Relaxed structures: P2/c ZnWO4(010) on Pn-3m SiC2N4(100)

2 cells of ZnWO4(010) on 1 of SiC2N4(100), with [10-1] along [010]; the film is strained by +0.8% and −4.4% in the plane and +2.4% along its normal. The learned potential PET-MAD placed the film on the substrate, for up to three pairs of terminations. DFT then relaxed up to 6 Å on each side of the interface, with the rest of the substrate held and the rest of the film rigid, and the same atoms of each slab alone.

The interface (12 C, 24 N, 64 O, 6 Si, 16 W and 16 Zn atoms), relaxed in r2SCAN+rVV10:
138
Lattice="6.6394 0 0 0 6.6394 0 0 0 56" pbc="T T F"
N 6.25 0.354 7.038
C 5.962 1.147 7.848
N 5.722 2.094 8.717
Si 4.474 2.384 9.668
N 3.151 1.415 9.899
C 2.099 1.264 10.491
N 4.364 3.817 10.527
C 5.108 4.778 10.671
N 5.747 5.762 10.856
N 1.057 1.089 11.046
Si 0.055 0.045 11.928
N 5.674 0.966 12.857
N 0.966 5.674 12.857
C 4.98 1.66 13.551
C 1.66 4.98 13.551
N 4.286 2.354 14.245
N 2.354 4.286 14.245
Si 3.32 3.32 15.211
N 2.354 2.354 16.176
N 4.286 4.286 16.176
C 1.66 1.66 16.87
C 4.98 4.98 16.87
N 0.966 0.966 17.564
N 5.674 5.674 17.564
Si 0 0 18.53
N 5.674 0.966 19.496
N 0.966 5.674 19.496
C 4.98 1.66 20.19
C 1.66 4.98 20.19
N 4.286 2.354 20.884
N 2.354 4.286 20.884
Si 3.514 3.512 21.803
N 4.664 4.646 22.308
C 5.2 5.481 22.99
N 2.743 2.613 23.059
N 5.735 6.38 23.622
N 1.555 5.285 23.698
C 1.996 2.012 23.759
C 2.611 5.108 24.365
Si 0.583 6.425 24.424
N 1.244 1.391 24.532
N 3.615 4.915 24.941
O 0.625 6.18 26.121
O 4.193 2.785 26.315
O 4.739 0.114 26.435
O 1.228 3.52 26.381
Zn 1.066 1.594 26.739
Zn 4.303 4.771 26.71
W 4.395 1.48 27.45
W 0.978 4.857 27.47
O 2.559 1.185 27.92
O 2.751 5.191 27.934
O 6.182 1.849 27.999
O 5.834 4.56 27.958
O 4.212 2.868 29.149
O 1.122 3.572 29.106
O 0.856 6.237 29.084
O 4.438 0.199 29.197
W 5.975 3.189 29.639
W 2.652 6.543 29.626
Zn 2.66 3.208 30.378
Zn 5.997 6.514 30.401
O 2.319 1.266 30.736
O 5.66 4.566 30.742
O 2.942 5.157 30.719
O 6.317 1.841 30.759
O 4.635 0.188 32.161
O 3.995 2.904 32.159
O 1.316 3.508 32.161
O 0.675 6.224 32.159
Zn 0.998 1.546 32.512
Zn 4.318 4.865 32.512
W 4.315 1.547 33.281
W 0.996 4.866 33.281
O 2.53 1.223 33.78
O 6.1 1.868 33.779
O 5.85 4.543 33.78
O 2.781 5.187 33.779
O 4.441 0.207 34.955
O 4.19 2.882 34.952
O 1.121 3.527 34.955
O 0.87 6.202 34.952
W 5.975 3.205 35.452
W 2.656 6.525 35.452
Zn 2.657 3.205 36.222
Zn 5.977 6.525 36.222
O 2.333 1.244 36.572
O 6.298 1.847 36.571
O 5.652 4.564 36.572
O 2.979 5.167 36.571
O 4.635 0.188 37.988
O 3.995 2.904 37.986
O 1.316 3.508 37.988
O 0.675 6.224 37.986
Zn 0.998 1.546 38.339
Zn 4.318 4.865 38.339
W 4.315 1.547 39.108
W 0.996 4.866 39.108
O 2.53 1.223 39.607
O 6.1 1.868 39.606
O 5.85 4.543 39.607
O 2.781 5.187 39.606
O 4.441 0.207 40.782
O 4.19 2.882 40.779
O 1.121 3.527 40.782
O 0.87 6.202 40.779
W 5.975 3.205 41.279
W 2.656 6.525 41.279
Zn 2.657 3.205 42.049
Zn 5.977 6.525 42.049
O 2.333 1.244 42.399
O 6.298 1.847 42.398
O 5.652 4.564 42.399
O 2.979 5.167 42.398
O 4.639 0.179 43.803
O 3.994 2.92 43.802
O 1.319 3.499 43.803
O 0.674 6.239 43.802
Zn 1 1.549 44.184
Zn 4.319 4.869 44.184
W 4.317 1.55 44.901
W 0.997 4.869 44.901
O 2.547 1.234 45.428
O 6.088 1.863 45.426
O 5.866 4.553 45.428
O 2.769 5.182 45.426
O 4.423 0.178 46.581
O 4.211 2.916 46.581
O 1.103 3.498 46.581
O 0.891 6.236 46.581
W 5.978 3.206 47.155
W 2.658 6.526 47.155
Zn 2.658 3.207 47.679
Zn 5.978 6.526 47.679
O 2.474 1.306 48.217
O 6.159 1.788 48.218
O 5.794 4.626 48.217
O 2.84 5.108 48.218

The strained slab of P2/c ZnWO4(010) alone (64 O, 16 W and 16 Zn atoms), relaxed in r2SCAN+rVV10:
96
Lattice="6.6394 0 0 0 6.6394 0 0 0 35.84" pbc="T T F"
O 4.351 1.709 6.978
O 1.411 2.201 6.979
O 1.032 5.029 6.978
O 4.73 5.521 6.979
Zn 1.221 0.295 7.514
Zn 4.541 3.615 7.514
W 4.541 0.295 8.047
W 1.221 3.615 8.047
O 2.773 0.002 8.617
O 6.309 0.588 8.617
O 6.093 3.322 8.617
O 2.989 3.907 8.617
O 4.427 1.637 9.764
O 1.335 2.273 9.764
O 1.108 4.956 9.764
O 4.654 5.593 9.764
W 6.201 1.955 10.289
W 2.881 5.274 10.289
Zn 2.881 1.955 11.014
Zn 6.201 5.274 11.014
O 2.559 0.004 11.391
O 6.522 0.586 11.391
O 5.879 3.324 11.391
O 3.202 3.905 11.39
O 4.22 1.651 12.8
O 1.54 2.255 12.801
O 0.9 4.971 12.8
O 4.86 5.575 12.801
Zn 1.223 0.293 13.152
Zn 4.543 3.613 13.152
W 4.54 0.294 13.921
W 1.22 3.614 13.921
O 6.325 0.615 14.419
O 6.075 3.29 14.42
O 3.005 3.935 14.419
O 2.755 6.61 14.42
O 4.414 1.629 15.592
O 1.345 2.275 15.595
O 1.095 4.949 15.592
O 4.665 5.594 15.595
W 6.2 1.953 16.092
W 2.88 5.272 16.092
Zn 2.882 1.953 16.862
Zn 6.202 5.273 16.862
O 6.523 0.595 17.211
O 5.877 3.311 17.213
O 3.203 3.914 17.211
O 2.557 6.631 17.213
O 4.22 1.651 18.627
O 1.54 2.255 18.628
O 0.9 4.971 18.627
O 4.86 5.575 18.628
Zn 1.223 0.293 18.979
Zn 4.543 3.613 18.979
W 4.54 0.294 19.748
W 1.22 3.614 19.748
O 6.325 0.615 20.246
O 6.075 3.29 20.247
O 3.005 3.935 20.246
O 2.755 6.61 20.247
O 4.414 1.629 21.419
O 1.345 2.275 21.422
O 1.095 4.949 21.419
O 4.665 5.594 21.422
W 6.2 1.953 21.919
W 2.88 5.272 21.919
Zn 2.882 1.953 22.689
Zn 6.202 5.273 22.689
O 6.523 0.595 23.038
O 5.877 3.311 23.04
O 3.203 3.914 23.038
O 2.557 6.631 23.04
O 4.218 1.667 24.442
O 1.544 2.246 24.444
O 0.899 4.987 24.442
O 4.864 5.566 24.444
Zn 1.224 0.296 24.824
Zn 4.544 3.616 24.824
W 4.542 0.297 25.542
W 1.222 3.616 25.542
O 6.313 0.61 26.067
O 6.091 3.3 26.068
O 2.993 3.93 26.067
O 2.771 6.62 26.068
O 4.435 1.663 27.221
O 1.328 2.245 27.221
O 1.115 4.983 27.221
O 4.647 5.565 27.221
W 6.202 1.953 27.795
W 2.883 5.273 27.795
Zn 2.883 1.954 28.32
Zn 6.202 5.274 28.32
O 2.699 0.053 28.857
O 6.384 0.536 28.859
O 6.018 3.373 28.857
O 3.064 3.855 28.859
